Relaxed structures from a DFT study of a regular O atom near the interface of amorphous Al2O3 on bixbyite In2O3(001)

They can include metastable forms and reference structures, such as a clean host or a free molecule. Learned potentials proposed many of the starting structures, and made any amorphous part.

A reaction's end (Al44HIn48O138, charge +1), relaxed in r2SCAN:
231
Lattice="10.1571 0 0 0 10.1571 0 0 0 26.5713" pbc="T T T"
O 6.509 4.037 0.108
O 1.967 4.527 0.256
O 3.88 9.463 0.333
In 2.672 7.768 0.941
In 7.879 2.696 1.11
In 0.089 4.96 1.069
In 7.603 7.755 1.134
In 0.212 9.833 1.059
In 5.285 0.571 1.242
In 2.707 2.794 1.219
In 5.345 5.432 1.243
O 9.313 1.245 2.082
O 1.194 6.444 2.128
O 6.309 9.099 2.121
O 4.201 4.035 2.215
O 4.004 6.794 2.32
O 1.718 9.171 2.4
O 3.657 1.342 2.531
O 8.739 4.143 2.469
O 6.787 6.343 2.511
O 9.071 8.665 2.456
O 6.5 1.746 2.612
O 1.367 3.64 2.663
In 7.822 0.129 3.312
In 2.65 5.253 3.3
In 0.476 7.768 3.638
In 9.971 2.686 3.668
In 5.509 7.769 3.654
In 4.912 2.684 3.75
In 2.652 0.166 3.976
In 7.786 5.236 4.045
O 3.994 8.737 4.744
O 1.339 1.716 4.82
O 6.433 3.694 4.812
O 9.096 6.825 4.793
O 6.781 9.204 4.843
O 8.733 1.282 4.855
O 3.648 4.152 4.891
O 1.723 6.367 4.87
O 9.199 4.045 5.248
O 6.309 6.453 5.224
O 1.237 9.124 5.196
O 4.085 1.349 5.266
In 0.141 0.51 6.205
In 2.673 2.723 6.207
In 7.766 2.711 6.21
In 5.207 4.918 6.219
In 0.145 5.604 6.207
In 2.659 7.795 6.198
In 7.742 7.794 6.195
In 5.216 9.979 6.19
O 6.323 1.379 7.164
O 1.256 4.07 7.19
O 4.088 6.461 7.186
O 9.171 9.137 7.168
O 6.786 4.144 7.543
O 8.72 6.381 7.547
O 3.623 9.226 7.534
O 1.699 1.302 7.57
O 9.099 1.746 7.629
O 1.324 6.844 7.64
O 6.395 8.767 7.615
O 4.007 3.688 7.657
In 7.738 0.185 8.378
In 2.671 5.272 8.409
In 0.48 2.728 8.735
In 5.558 2.726 8.744
In 4.841 7.818 8.734
In 9.934 7.808 8.746
In 2.655 0.187 9.087
In 7.749 5.271 9.072
O 9.102 3.695 9.85
O 6.393 6.848 9.828
O 6.777 1.304 9.923
O 3.999 1.761 9.9
O 1.304 8.781 9.9
O 8.699 9.241 9.928
O 1.694 4.168 9.961
O 3.608 6.413 9.961
O 1.231 1.396 10.345
O 6.346 4.09 10.291
O 9.174 6.471 10.331
O 4.059 9.175 10.312
In 7.766 2.739 11.244
In 5.181 0.556 11.279
In 2.667 2.736 11.293
In 0.125 4.918 11.272
In 5.224 5.637 11.258
In 2.662 7.849 11.302
In 7.694 7.822 11.256
In 0.089 10.031 11.281
O 4.122 4.077 12.161
O 6.243 9.154 12.217
O 9.149 1.398 12.367
O 1.216 6.452 12.378
O 6.409 1.833 12.612
O 8.722 4.168 12.608
O 6.764 6.408 12.612
O 9.054 8.804 12.636
O 1.343 3.694 12.719
O 3.987 6.886 12.694
O 1.636 9.217 12.69
O 3.602 1.36 12.781
In 7.624 0.15 13.401
In 2.714 5.29 13.404
In 4.92 2.772 13.796
In 9.955 2.792 13.849
In 0.349 7.778 13.763
In 5.468 7.77 13.923
In 7.836 5.345 14.128
In 2.55 0.217 14.214
O 3.746 4.173 14.8
O 8.931 7.007 14.883
O 6.944 8.976 14.879
O 4.083 9.074 14.934
O 0.984 1.541 15.084
O 6.669 3.59 15.058
O 8.578 1.168 15.182
O 5.708 1.256 15.184
O 9.272 4.157 15.306
O 6.079 6.156 15.277
O 0.978 9.201 15.338
O 2.21 6.288 15.388
Al 7.148 2.02 15.766
Al 7.976 8.092 15.933
Al 4.721 0.114 16.068
Al 9.957 0.372 16.077
H 1.355 8.94 16.206
O 3.256 1.112 16.256
Al 6.048 4.739 16.278
Al 3.086 4.796 16.307
O 1.546 3.859 16.432
Al 1.868 2.089 16.728
Al 10.101 4.65 16.741
O 9.132 9.092 16.89
Al 1.7 6.86 16.971
O 4.653 4.026 17.118
O 0.039 6.365 17.258
O 7.488 4.822 17.404
O 7.109 7.576 17.363
O 0.577 1.086 17.542
O 7.242 2.028 17.529
O 5.548 9.844 17.546
O 2.874 5.857 17.797
O 1.471 8.389 17.876
O 9.732 3.836 18.345
Al 9.805 8.158 18.336
Al 7.611 6.276 18.406
O 2.437 2.758 18.467
Al 7.968 3.383 18.451
Al 5.853 8.249 18.547
Al 4.165 3.166 18.582
Al 6.47 0.771 18.691
O 4.125 7.937 18.906
Al 0.749 0.715 19.289
Al 2.587 8.667 19.285
O 4.975 1.745 19.356
Al 1.096 3.571 19.382
O 6.186 6.532 19.356
Al 3.441 6.183 19.486
O 8.894 6.963 19.453
O 6.805 9.369 19.575
O 9.751 9.521 19.579
O 2.439 0.21 19.704
O 6.899 3.871 19.726
O 4.296 4.502 19.711
O 7.7 1.425 19.979
O 0.32 2.175 20.21
O 2.087 7.284 20.239
O 1.874 4.823 20.325
Al 5.959 5.28 20.605
Al 8.221 9.825 20.646
Al 3.949 0.969 20.768
Al 6.518 2.535 20.93
O 4.316 6.287 21.198
Al 8.576 6.783 21.265
O 3.115 2.423 21.523
Al 3.713 4.168 21.462
Al 9.318 2.264 21.622
Al 1.661 6.149 21.636
O 5.564 1.195 21.725
O 7.326 5.662 21.715
O 5.473 3.922 21.817
O 7.895 8.369 21.789
O 3.734 9.491 21.754
O 9.174 0.521 21.998
O 10.056 6.108 22.004
O 7.792 2.933 22.098
Al 4.005 7.723 22.21
O 0.183 3.395 22.539
O 2.559 4.646 22.74
O 2.401 7.342 22.831
O 1.482 0.963 22.934
Al 1.856 2.84 22.851
Al 6.948 4.213 23.099
Al 2.932 10.155 23.19
Al 6.955 8.289 23.348
Al 0.002 0.058 23.397
Al 9.956 4.958 23.417
Al 5.74 1.173 23.48
O 5.232 7.744 23.49
O 0.115 8.555 23.939
O 6.914 10.016 23.978
O 4.11 0.922 24.105
O 6.18 2.719 24.16
O 8.433 4.655 24.173
O 6.131 5.393 24.151
O 7.963 7.359 24.426
O 0.872 5.863 24.549
Al 1.762 7.693 24.528
O 1.696 3.122 24.622
O 2.507 9.34 24.637
O 9.497 1.053 24.766
Al 4.844 6.351 24.891
Al 2.357 4.863 25.139
O 4.14 4.581 25.334
Al 7.49 5.782 25.27
Al 7.933 0.355 25.376
O 3.145 6.8 25.416
Al 9.455 7.766 25.392
Al 0.479 2.24 25.575
Al 5.292 3.257 25.584
Al 3.234 0.465 25.743
O 6.033 6.735 26.279
O 0.889 8.067 26.306
O 8.619 9.147 26.298
O 4.23 1.999 26.423
O 1.598 1.153 26.523
O 6.944 1.181 26.508
O 9.601 3.222 26.548
O 8.8 6.338 26.538

A reaction's end (Al44HIn48O138, charge +1), relaxed in r2SCAN:
231
Lattice="10.1571 0 0 0 10.1571 0 0 0 26.5713" pbc="T T T"
O 6.491 4.043 0.109
O 1.962 4.523 0.27
O 3.879 9.482 0.336
In 2.678 7.778 0.942
In 7.875 2.703 1.105
In 0.082 4.97 1.073
In 7.6 7.763 1.133
In 0.211 9.839 1.054
In 5.291 0.579 1.236
In 2.704 2.79 1.229
In 5.346 5.44 1.249
O 9.313 1.249 2.082
O 1.198 6.445 2.13
O 6.307 9.103 2.126
O 4.202 4.038 2.221
O 4.005 6.798 2.327
O 1.718 9.175 2.402
O 3.663 1.342 2.538
O 8.739 4.14 2.472
O 6.792 6.344 2.516
O 9.073 8.666 2.458
O 6.505 1.748 2.613
O 1.371 3.638 2.676
In 7.825 0.127 3.31
In 2.656 5.25 3.301
In 0.479 7.766 3.637
In 9.976 2.675 3.669
In 5.517 7.763 3.657
In 4.918 2.68 3.751
In 2.664 0.155 3.978
In 7.79 5.226 4.048
O 1.347 1.701 4.822
O 6.443 3.678 4.822
O 9.107 6.811 4.792
O 4.004 8.726 4.752
O 6.792 9.195 4.846
O 8.742 1.268 4.862
O 3.656 4.142 4.898
O 1.731 6.356 4.871
O 6.318 6.44 5.229
O 1.25 9.108 5.202
O 4.102 1.335 5.27
O 9.206 4.03 5.252
In 0.154 0.493 6.209
In 2.685 2.704 6.205
In 7.778 2.693 6.217
In 5.22 4.897 6.224
In 0.16 5.584 6.202
In 2.672 7.776 6.201
In 7.757 7.78 6.191
In 5.232 9.965 6.192
O 6.339 1.357 7.184
O 1.266 4.046 7.193
O 4.1 6.437 7.188
O 9.185 9.118 7.174
O 8.732 6.36 7.543
O 3.649 9.201 7.539
O 1.722 1.279 7.571
O 9.114 1.722 7.639
O 6.795 4.119 7.552
O 1.339 6.814 7.64
O 6.417 8.747 7.618
O 4.022 3.656 7.667
In 7.755 0.16 8.392
In 2.682 5.238 8.409
In 0.504 2.699 8.739
In 4.869 7.788 8.729
In 9.947 7.779 8.739
In 5.57 2.694 8.757
In 2.695 0.166 9.085
In 7.767 5.248 9.067
O 9.119 3.667 9.848
O 6.414 6.827 9.839
O 4.029 1.724 9.934
O 3.635 6.373 9.949
O 1.333 8.756 9.865
O 8.716 9.209 9.941
O 6.793 1.263 9.956
O 1.72 4.124 9.973
O 1.27 1.36 10.341
O 6.366 4.061 10.291
O 9.186 6.437 10.327
O 4.105 9.142 10.322
In 7.782 2.721 11.245
In 5.235 5.593 11.248
In 5.199 0.52 11.329
In 2.684 2.681 11.322
In 0.139 4.875 11.27
In 2.676 7.806 11.262
In 7.727 7.781 11.271
In 0.142 9.987 11.264
O 4.144 4.021 12.167
O 9.222 1.395 12.325
O 1.232 6.419 12.31
O 6.286 9.131 12.316
O 6.44 1.817 12.649
O 8.748 4.115 12.623
O 6.77 6.373 12.607
O 9.105 8.775 12.636
O 1.691 9.176 12.645
O 1.357 3.644 12.735
O 4 6.86 12.668
O 3.633 1.295 12.857
In 7.757 0.173 13.326
In 2.718 5.255 13.363
In 4.91 2.729 13.85
In 0.426 7.723 13.775
In 10.001 2.737 13.898
In 5.462 7.702 13.907
In 7.833 5.275 14.118
In 2.551 0.054 14.26
O 3.793 4.242 14.808
O 8.903 6.961 14.793
O 7.082 8.922 14.925
O 4.181 9.05 15.022
O 1.043 1.401 15.067
O 6.627 3.528 15.087
O 5.864 1.077 15.242
O 8.656 1.082 15.164
O 6.109 6.147 15.248
O 2.107 6.3 15.22
O 9.251 4.107 15.341
O 1.093 8.901 15.432
H 6.616 9.67 15.353
Al 7.256 1.994 15.78
Al 8.113 7.947 16.014
Al 10.133 0.162 16.084
Al 4.668 0.164 16.168
O 3.313 1.232 16.258
Al 5.998 4.738 16.267
Al 3.011 4.922 16.272
O 1.538 3.876 16.366
Al 1.86 2.117 16.724
Al 10.143 4.755 16.709
Al 1.627 7.285 16.665
O 9.143 9.053 16.936
O 4.592 4.105 17.121
O 0.029 6.503 17.144
O 7.444 4.854 17.385
O 7.08 7.569 17.365
O 0.604 1.075 17.524
O 7.287 2.038 17.541
O 2.78 6.099 17.629
O 5.555 9.857 17.582
O 1.44 8.478 18.026
O 9.732 3.93 18.31
O 2.406 2.803 18.442
Al 7.974 3.44 18.423
Al 7.594 6.284 18.429
Al 9.851 8.151 18.408
Al 4.135 3.2 18.56
Al 5.841 8.259 18.594
Al 6.487 0.798 18.72
O 4.117 7.966 18.952
Al 0.744 0.718 19.275
O 4.974 1.794 19.344
Al 1.063 3.607 19.357
Al 3.291 6.192 19.398
O 6.202 6.586 19.4
Al 2.589 8.711 19.353
O 8.904 6.945 19.464
O 6.808 9.391 19.594
O 9.726 9.55 19.618
O 2.447 0.271 19.739
O 6.906 3.913 19.713
O 4.255 4.558 19.662
O 7.69 1.448 20.014
O 0.286 2.203 20.168
O 1.843 4.912 20.227
O 2.086 7.337 20.311
Al 5.926 5.325 20.609
Al 8.216 9.842 20.669
Al 3.927 1.014 20.767
Al 6.495 2.575 20.92
O 4.283 6.264 21.215
Al 8.565 6.788 21.277
Al 3.702 4.24 21.435
O 3.098 2.482 21.498
Al 9.28 2.279 21.588
O 5.537 1.23 21.718
O 7.303 5.679 21.733
Al 1.652 6.173 21.654
O 5.451 3.945 21.789
O 7.89 8.378 21.8
O 3.732 9.502 21.756
O 9.162 0.547 22.015
O 10.046 6.12 22.018
O 7.768 2.959 22.095
Al 3.987 7.723 22.195
O 0.158 3.399 22.513
O 2.492 4.682 22.675
Al 1.836 2.862 22.82
O 1.489 0.979 22.927
O 2.4 7.359 22.866
Al 6.941 4.241 23.09
Al 2.93 0 23.194
Al 6.941 8.3 23.349
Al 0.004 0.081 23.397
Al 9.956 4.959 23.419
Al 5.731 1.193 23.47
O 5.217 7.751 23.487
O 0.108 8.577 23.946
O 6.904 10.032 23.973
O 4.107 0.932 24.106
O 6.167 2.739 24.152
O 8.429 4.671 24.173
O 6.122 5.403 24.161
O 7.95 7.376 24.433
Al 1.756 7.716 24.545
O 1.673 3.156 24.599
O 0.861 5.877 24.565
O 2.493 9.365 24.652
O 9.497 1.067 24.773
Al 4.832 6.371 24.888
Al 2.333 4.88 25.16
O 4.114 4.596 25.299
Al 7.485 5.795 25.269
Al 7.929 0.365 25.369
O 3.137 6.822 25.449
Al 9.447 7.78 25.39
Al 0.477 2.261 25.57
Al 5.276 3.281 25.569
Al 3.234 0.485 25.742
O 6.023 6.745 26.285
O 0.879 8.082 26.317
O 8.611 9.159 26.3
O 4.227 2.018 26.423
O 1.599 1.179 26.523
O 6.945 1.188 26.507
O 9.596 3.237 26.549
O 8.793 6.348 26.54

A reaction's end (Al44HIn48O138, charge +1), relaxed in r2SCAN:
231
Lattice="10.1571 0 0 0 10.1571 0 0 0 26.5713" pbc="T T T"
O 6.491 4.038 0.121
O 1.964 4.525 0.275
O 3.879 9.48 0.341
In 2.677 7.778 0.947
In 7.874 2.699 1.111
In 0.082 4.966 1.078
In 7.599 7.761 1.135
In 0.211 9.839 1.058
In 5.29 0.578 1.241
In 2.703 2.79 1.232
In 5.345 5.437 1.254
O 9.31 1.245 2.086
O 1.195 6.444 2.134
O 6.304 9.101 2.128
O 4.199 4.037 2.226
O 4.002 6.796 2.329
O 1.714 9.172 2.405
O 3.658 1.339 2.54
O 8.735 4.138 2.476
O 6.789 6.344 2.519
O 9.069 8.664 2.462
O 6.501 1.745 2.619
O 1.365 3.635 2.678
In 7.819 0.122 3.313
In 2.65 5.248 3.304
In 0.471 7.762 3.64
In 9.969 2.674 3.671
In 5.51 7.763 3.658
In 4.909 2.676 3.755
In 2.655 0.154 3.98
In 7.781 5.223 4.05
O 1.336 1.698 4.824
O 6.432 3.678 4.822
O 9.095 6.809 4.796
O 3.992 8.722 4.753
O 6.78 9.192 4.849
O 8.732 1.266 4.86
O 3.644 4.138 4.9
O 1.719 6.352 4.875
O 6.305 6.437 5.229
O 1.238 9.106 5.203
O 4.087 1.333 5.272
O 9.194 4.027 5.255
In 0.138 0.488 6.207
In 2.671 2.702 6.207
In 7.764 2.688 6.214
In 5.205 4.898 6.224
In 0.145 5.582 6.205
In 2.658 7.774 6.203
In 7.738 7.773 6.195
In 5.213 9.959 6.195
O 6.323 1.353 7.172
O 1.251 4.042 7.196
O 4.085 6.436 7.191
O 9.167 9.112 7.169
O 8.712 6.352 7.547
O 3.626 9.2 7.541
O 1.701 1.276 7.574
O 9.097 1.716 7.634
O 6.78 4.115 7.55
O 1.321 6.812 7.642
O 6.394 8.739 7.623
O 4.006 3.658 7.663
In 7.737 0.153 8.383
In 2.666 5.236 8.407
In 0.484 2.691 8.739
In 5.554 2.694 8.747
In 4.842 7.79 8.74
In 9.923 7.775 8.738
In 2.656 0.159 9.09
In 7.752 5.231 9.073
O 6.388 6.808 9.841
O 6.771 1.265 9.93
O 3.996 1.731 9.914
O 9.103 3.651 9.85
O 1.291 8.755 9.873
O 8.694 9.202 9.936
O 1.705 4.119 9.973
O 3.604 6.372 9.951
O 6.354 4.043 10.299
O 9.169 6.425 10.329
O 4.056 9.145 10.322
O 1.226 1.357 10.356
In 7.774 2.676 11.245
In 5.215 5.576 11.244
In 5.173 0.543 11.296
In 2.662 2.673 11.325
In 0.139 4.871 11.261
In 2.624 7.808 11.26
In 7.705 7.772 11.259
In 0.087 9.984 11.291
O 4.112 4.025 12.173
O 6.261 9.138 12.197
O 9.16 1.345 12.391
O 1.19 6.418 12.352
O 6.414 1.804 12.635
O 8.766 4.08 12.59
O 6.744 6.351 12.632
O 3.967 6.859 12.638
O 9.045 8.746 12.653
O 1.646 9.181 12.653
O 3.607 1.31 12.844
O 1.365 3.647 12.755
In 7.65 0.112 13.449
In 2.705 5.264 13.387
In 4.91 2.747 13.841
In 0.359 7.741 13.794
In 5.391 7.836 13.767
In 9.999 2.715 13.886
In 7.905 5.245 14.069
In 2.529 0.078 14.262
O 3.968 4.398 14.81
O 8.858 6.958 14.903
O 6.847 8.933 14.86
O 4.106 9.048 14.992
O 1.049 1.431 15.078
O 6.727 3.613 15.069
O 8.653 1.089 15.226
O 5.79 1.262 15.202
O 2.14 6.306 15.243
O 9.361 4.16 15.308
O 6.236 6.277 15.355
O 1.043 8.925 15.422
Al 7.242 2.019 15.783
Al 7.441 7.607 15.759
Al 4.769 0.138 16.084
Al 10.133 0.225 16.075
O 3.336 1.177 16.241
Al 6.039 4.759 16.26
Al 3.093 4.941 16.282
H 9.499 8.281 16.331
O 1.639 3.879 16.364
Al 1.922 2.103 16.733
Al 0.08 4.774 16.698
Al 1.734 7.29 16.697
O 9.227 8.98 16.957
O 4.654 4.095 17.127
O 0.161 6.507 17.209
O 7.474 4.907 17.4
O 0.621 1.088 17.529
O 7.294 2.083 17.545
O 7.096 7.642 17.451
O 2.895 6.126 17.635
O 5.565 9.896 17.587
O 1.513 8.505 18.029
O 9.782 3.936 18.285
Al 8.011 3.479 18.418
O 2.45 2.798 18.451
Al 7.605 6.32 18.469
Al 9.952 8.072 18.478
Al 4.176 3.212 18.57
Al 5.853 8.309 18.635
Al 6.503 0.829 18.716
O 4.148 7.993 19.014
Al 0.763 0.717 19.277
O 5.014 1.823 19.375
Al 1.098 3.602 19.355
Al 3.343 6.214 19.422
Al 2.622 8.734 19.389
O 6.226 6.618 19.456
O 8.941 6.919 19.497
O 6.811 9.435 19.624
O 9.753 9.531 19.612
O 6.95 3.936 19.724
O 4.293 4.572 19.667
O 2.465 0.291 19.761
O 7.731 1.468 20.015
O 0.306 2.206 20.163
O 1.88 4.905 20.234
O 2.072 7.337 20.298
Al 5.951 5.326 20.628
Al 8.239 9.846 20.673
Al 3.949 1.027 20.782
Al 6.51 2.58 20.918
O 4.276 6.269 21.226
Al 8.58 6.781 21.308
Al 3.71 4.247 21.438
O 3.113 2.489 21.509
Al 9.283 2.28 21.572
O 5.556 1.232 21.728
Al 1.668 6.172 21.658
O 5.463 3.948 21.794
O 7.317 5.678 21.765
O 7.908 8.379 21.804
O 3.743 9.502 21.762
O 9.183 0.547 22.01
O 10.065 6.115 22.03
O 7.775 2.954 22.107
Al 4.001 7.729 22.213
O 0.165 3.398 22.505
O 2.501 4.686 22.685
Al 1.842 2.866 22.823
O 1.5 0.984 22.936
O 2.406 7.366 22.866
Al 6.954 4.233 23.106
Al 2.94 0.004 23.199
Al 0.014 0.086 23.402
Al 9.972 4.95 23.428
Al 6.955 8.301 23.354
Al 5.745 1.193 23.478
O 5.232 7.748 23.496
O 0.115 8.58 23.95
O 6.916 10.03 23.977
O 4.119 0.93 24.112
O 6.176 2.737 24.164
O 8.444 4.665 24.186
O 6.132 5.395 24.175
O 7.961 7.372 24.435
Al 1.762 7.717 24.547
O 1.667 3.166 24.601
O 0.867 5.883 24.573
O 2.502 9.364 24.654
O 9.502 1.069 24.776
Al 4.842 6.366 24.898
Al 2.339 4.886 25.168
O 4.118 4.595 25.309
Al 7.497 5.794 25.274
Al 7.937 0.364 25.375
O 3.145 6.821 25.449
Al 9.456 7.778 25.394
Al 0.478 2.263 25.575
Al 5.279 3.279 25.577
Al 3.238 0.484 25.747
O 6.03 6.744 26.292
O 0.886 8.084 26.32
O 8.617 9.156 26.303
O 4.228 2.016 26.427
O 1.601 1.18 26.524
O 6.947 1.183 26.512
O 8.799 6.347 26.547
O 9.597 3.234 26.558

A reaction's end (Al44HIn48O138, charge +1), relaxed in r2SCAN:
231
Lattice="10.1571 0 0 0 10.1571 0 0 0 26.5713" pbc="T T T"
O 6.492 4.06 0.103
O 1.958 4.531 0.274
O 3.875 9.49 0.335
In 2.674 7.788 0.949
In 7.87 2.714 1.106
In 0.077 4.978 1.081
In 7.598 7.771 1.139
In 0.207 9.849 1.06
In 5.286 0.587 1.239
In 2.7 2.798 1.236
In 5.341 5.449 1.252
O 9.306 1.258 2.079
O 1.195 6.454 2.13
O 6.302 9.111 2.126
O 4.2 4.045 2.22
O 4.001 6.805 2.328
O 1.714 9.182 2.401
O 3.658 1.347 2.538
O 8.733 4.148 2.472
O 6.788 6.351 2.516
O 9.069 8.675 2.46
O 6.5 1.756 2.612
O 1.363 3.647 2.677
In 7.817 0.134 3.312
In 2.652 5.257 3.304
In 0.472 7.771 3.641
In 9.97 2.681 3.671
In 5.513 7.77 3.66
In 4.911 2.685 3.754
In 2.658 0.161 3.981
In 7.783 5.231 4.051
O 3.996 8.729 4.748
O 1.34 1.705 4.821
O 6.437 3.684 4.818
O 9.1 6.814 4.792
O 6.785 9.197 4.845
O 8.736 1.273 4.857
O 3.648 4.144 4.896
O 1.722 6.36 4.87
O 6.31 6.443 5.228
O 1.243 9.113 5.199
O 4.092 1.339 5.269
O 9.199 4.033 5.25
In 0.145 0.495 6.207
In 2.676 2.706 6.208
In 7.77 2.695 6.215
In 5.212 4.901 6.226
In 0.152 5.586 6.204
In 2.664 7.777 6.2
In 7.748 7.78 6.195
In 5.221 9.966 6.194
O 6.331 1.358 7.169
O 1.257 4.045 7.195
O 4.09 6.437 7.185
O 9.179 9.116 7.17
O 6.789 4.12 7.546
O 8.724 6.357 7.541
O 3.635 9.202 7.532
O 1.709 1.278 7.571
O 9.106 1.723 7.632
O 1.332 6.815 7.638
O 6.405 8.747 7.616
O 4.014 3.66 7.662
In 7.748 0.16 8.383
In 2.672 5.237 8.413
In 0.493 2.695 8.743
In 4.856 7.786 8.729
In 9.94 7.775 8.741
In 5.561 2.694 8.75
In 2.668 0.157 9.085
In 7.765 5.237 9.07
O 6.404 6.812 9.823
O 6.783 1.268 9.929
O 4.009 1.721 9.911
O 9.111 3.655 9.854
O 3.624 6.369 9.947
O 1.316 8.745 9.882
O 8.711 9.205 9.931
O 1.708 4.12 9.976
O 1.24 1.352 10.347
O 6.362 4.052 10.289
O 9.187 6.428 10.324
O 4.075 9.138 10.304
In 7.773 2.7 11.247
In 5.239 5.588 11.247
In 7.713 7.78 11.25
In 5.187 0.518 11.296
In 2.675 2.668 11.319
In 0.134 4.867 11.279
In 2.675 7.803 11.27
In 0.106 9.979 11.276
O 4.136 4.016 12.152
O 6.27 9.116 12.211
O 1.223 6.409 12.345
O 9.163 1.34 12.354
O 6.42 1.803 12.619
O 8.752 4.099 12.62
O 6.802 6.353 12.6
O 1.36 3.627 12.746
O 4.019 6.853 12.652
O 9.073 8.74 12.652
O 1.672 9.179 12.653
O 3.618 1.284 12.83
In 7.647 0.124 13.404
In 2.743 5.246 13.364
In 4.918 2.716 13.832
In 0.407 7.756 13.751
In 9.999 2.664 13.86
In 5.491 7.72 13.89
In 7.836 5.261 14.118
In 2.577 0.04 14.262
O 3.868 4.25 14.801
O 6.938 8.952 14.85
O 8.917 6.966 14.965
O 4.149 9.004 14.987
O 1.05 1.337 15.069
O 6.698 3.558 15.077
O 8.664 1.074 15.201
O 5.797 1.219 15.187
O 2.213 6.274 15.227
O 9.301 4.053 15.295
O 6.141 6.153 15.253
O 1.079 8.825 15.47
Al 7.247 1.986 15.771
H 9.647 6.571 15.999
Al 7.889 8.1 15.966
Al 4.79 0.096 16.069
Al 10.117 0.142 16.078
Al 6.012 4.731 16.244
O 3.346 1.105 16.259
O 1.637 3.768 16.332
Al 3.06 4.9 16.263
Al 1.676 7.266 16.641
Al 1.929 2.014 16.723
Al 0.071 4.521 16.67
O 0.073 6.312 16.88
O 9.086 9.039 16.936
O 4.614 4.103 17.132
O 7.458 4.867 17.387
O 7.011 7.592 17.373
O 0.626 1.026 17.534
O 7.279 2.052 17.538
O 5.573 9.874 17.575
O 2.741 6.052 17.651
O 1.344 8.375 18.059
O 9.761 3.873 18.295
Al 7.967 3.45 18.419
Al 7.56 6.308 18.408
O 2.419 2.766 18.463
Al 9.755 8.325 18.467
Al 4.147 3.198 18.567
Al 5.812 8.289 18.598
Al 6.479 0.814 18.709
O 4.084 7.961 18.913
Al 0.762 0.763 19.302
Al 2.555 8.691 19.339
O 4.978 1.799 19.36
Al 1.091 3.6 19.372
Al 3.275 6.178 19.409
O 6.204 6.615 19.425
O 8.916 6.982 19.398
O 6.789 9.412 19.611
O 2.438 0.249 19.737
O 6.908 3.932 19.714
O 4.252 4.557 19.67
O 9.7 9.64 19.664
O 7.681 1.469 20.014
O 0.299 2.226 20.204
O 1.839 4.924 20.226
O 2.104 7.342 20.344
Al 5.93 5.343 20.618
Al 8.172 9.896 20.709
Al 3.939 1.011 20.776
Al 6.497 2.59 20.922
O 4.288 6.27 21.22
Al 8.566 6.809 21.258
Al 3.715 4.241 21.446
O 3.104 2.483 21.505
Al 9.287 2.304 21.619
O 5.551 1.237 21.728
O 7.314 5.698 21.727
Al 1.657 6.178 21.672
O 5.46 3.957 21.795
O 7.891 8.395 21.796
O 3.735 9.515 21.763
O 9.139 0.577 22.046
O 10.042 6.136 22.005
O 7.77 2.984 22.096
Al 3.982 7.733 22.196
O 0.162 3.422 22.536
O 2.497 4.688 22.671
Al 1.84 2.873 22.831
O 1.482 0.989 22.924
O 2.402 7.366 22.881
Al 6.939 4.252 23.099
Al 2.926 0.013 23.198
Al 0.001 0.093 23.411
Al 9.943 4.983 23.422
Al 6.938 8.307 23.353
Al 5.731 1.201 23.481
O 5.213 7.765 23.487
O 0.103 8.586 23.948
O 6.904 10.039 23.978
O 4.104 0.944 24.109
O 6.164 2.751 24.155
O 8.421 4.683 24.179
O 6.117 5.42 24.157
O 7.948 7.383 24.434
O 1.686 3.159 24.608
O 0.862 5.883 24.56
Al 1.753 7.73 24.556
O 2.483 9.382 24.656
O 9.499 1.078 24.786
Al 4.827 6.383 24.891
Al 2.332 4.889 25.169
O 4.112 4.608 25.299
Al 7.475 5.805 25.278
Al 7.928 0.376 25.376
Al 9.441 7.791 25.396
O 3.134 6.833 25.457
Al 0.479 2.274 25.58
Al 5.272 3.29 25.573
Al 3.229 0.498 25.748
O 6.018 6.755 26.285
O 0.875 8.089 26.316
O 8.607 9.168 26.304
O 4.223 2.029 26.425
O 1.596 1.189 26.532
O 6.937 1.202 26.505
O 9.592 3.252 26.549
O 8.789 6.358 26.543
